Relaxed structures: P63/mmc Tb(0001) on Fm-3m TiN(100)

5 cells of Tb(0001) on 6 of TiN(100), with [1-100] along [011]; the film is strained by −1.2% and −5.0% in the plane and +2.5% along its normal. The learned potential PET-MAD placed the film on the substrate, for up to three pairs of terminations. DFT then relaxed up to 6 Å on each side of the interface, with the rest of the substrate held and the rest of the film rigid, and the same atoms of each slab alone.

The interface (N36Tb25Ti36), relaxed in r2SCAN+rVV10:
97
Lattice="-5.9858 0 0 -2.9929 -8.9787 0 0 0 38.4" pbc="T T F"
N -5.984 -5.986 6.831
N -2.991 -5.986 6.831
N -5.984 -2.993 6.831
N -2.991 -2.993 6.831
N -5.984 0 6.831
N -2.991 0 6.831
Ti -7.482 -7.485 7.013
Ti -4.489 -7.485 7.013
Ti -7.482 -4.492 7.013
Ti -4.489 -4.492 7.013
Ti -4.489 -1.499 7.013
Ti -1.496 -1.499 7.013
N -7.482 -7.484 8.994
N -4.49 -7.484 8.994
Ti -5.988 -5.988 9.014
Ti -2.995 -5.988 9.014
N -4.49 -4.491 8.994
N -1.497 -4.491 8.994
Ti -5.988 -2.995 9.014
Ti -2.995 -2.995 9.014
N -4.49 -1.498 8.994
N -1.497 -1.498 8.994
Ti -2.995 -0.002 9.014
Ti -0.002 -0.002 9.014
Ti -7.485 -7.482 11.094
Ti -4.492 -7.482 11.094
N -5.986 -5.987 11.124
N -2.993 -5.987 11.124
Ti -4.492 -4.49 11.094
Ti -1.499 -4.49 11.094
N -5.986 -2.994 11.124
N -2.993 -2.994 11.124
Ti -4.492 -1.497 11.094
Ti -1.499 -1.497 11.094
N -2.993 -0.001 11.124
N -0.001 -0.001 11.124
N -7.482 -7.483 13.204
N -4.49 -7.482 13.201
Ti -5.986 -5.987 13.231
Ti -2.994 -5.987 13.232
N -7.482 -4.492 13.201
N -4.49 -4.492 13.204
Ti -5.985 -2.995 13.231
Ti -2.993 -2.997 13.232
N -4.489 -1.498 13.197
N -1.498 -1.498 13.195
Ti -2.994 0 13.231
Ti 0 0 13.232
Ti -7.483 -7.484 15.333
Ti -4.486 -7.479 15.323
N -5.985 -5.988 15.334
N -2.992 -5.987 15.334
Ti -7.482 -4.494 15.321
Ti -4.489 -4.49 15.333
N -5.987 -2.996 15.319
N -2.989 -2.993 15.318
Ti -4.489 -1.497 15.302
Ti -1.492 -1.497 15.307
N -2.988 -0.001 15.319
N -0.001 0.001 15.319
Ti -5.984 -5.989 17.348
Ti -2.991 -5.984 17.347
Ti -5.993 -2.984 17.32
Ti -2.975 -2.984 17.316
Ti -2.975 -0.009 17.318
Ti -0.007 -0.015 17.32
N -7.48 -7.522 17.53
N -4.485 -7.456 17.502
N -7.476 -4.516 17.502
N -4.486 -4.451 17.528
N -1.494 -1.498 17.511
N -4.485 -1.498 17.577
Tb -7.469 -8.368 19.885
Tb -4.479 -7.151 19.914
Tb -7.465 -4.829 19.917
Tb -4.468 -3.612 19.881
Tb -1.53 -1.502 19.898
Tb -5.497 -1.48 22.821
Tb -5.522 -8.679 22.946
Tb -2.546 -6.827 22.88
Tb -5.54 -5.107 22.88
Tb -2.536 -3.259 22.947
Tb -7.54 -8.668 25.717
Tb -4.547 -6.872 25.717
Tb -7.54 -5.076 25.717
Tb -4.547 -3.28 25.717
Tb -1.554 -1.484 25.717
Tb -5.5 -8.668 28.651
Tb -2.507 -6.873 28.651
Tb -5.5 -5.077 28.651
Tb -2.507 -3.281 28.651
Tb -5.5 -1.485 28.651
Tb -7.555 -8.68 31.451
Tb -4.562 -6.884 31.451
Tb -7.555 -5.088 31.451
Tb -4.562 -3.293 31.451
Tb -1.569 -1.497 31.451

The strained slab of P63/mmc Tb(0001) alone (Tb25), relaxed in r2SCAN+rVV10:
25
Lattice="-5.9858 0 0 -2.9929 -8.9787 0 0 0 25.6" pbc="T T F"
Tb -7.507 -8.677 7.075
Tb -4.513 -6.88 7.061
Tb -7.507 -5.084 7.073
Tb -4.513 -3.289 7.072
Tb -1.52 -1.493 7.061
Tb -5.45 -8.666 9.873
Tb -2.46 -6.872 9.876
Tb -5.45 -5.076 9.874
Tb -2.458 -3.279 9.874
Tb -5.455 -1.484 9.876
Tb -7.488 -8.665 12.805
Tb -4.496 -6.869 12.805
Tb -7.488 -5.074 12.805
Tb -4.496 -3.278 12.805
Tb -1.503 -1.482 12.805
Tb -5.449 -8.666 15.739
Tb -2.456 -6.87 15.739
Tb -5.449 -5.075 15.739
Tb -2.456 -3.279 15.739
Tb -5.449 -1.483 15.739
Tb -7.504 -8.678 18.539
Tb -4.511 -6.882 18.539
Tb -7.504 -5.086 18.539
Tb -4.511 -3.29 18.539
Tb -1.518 -1.495 18.539
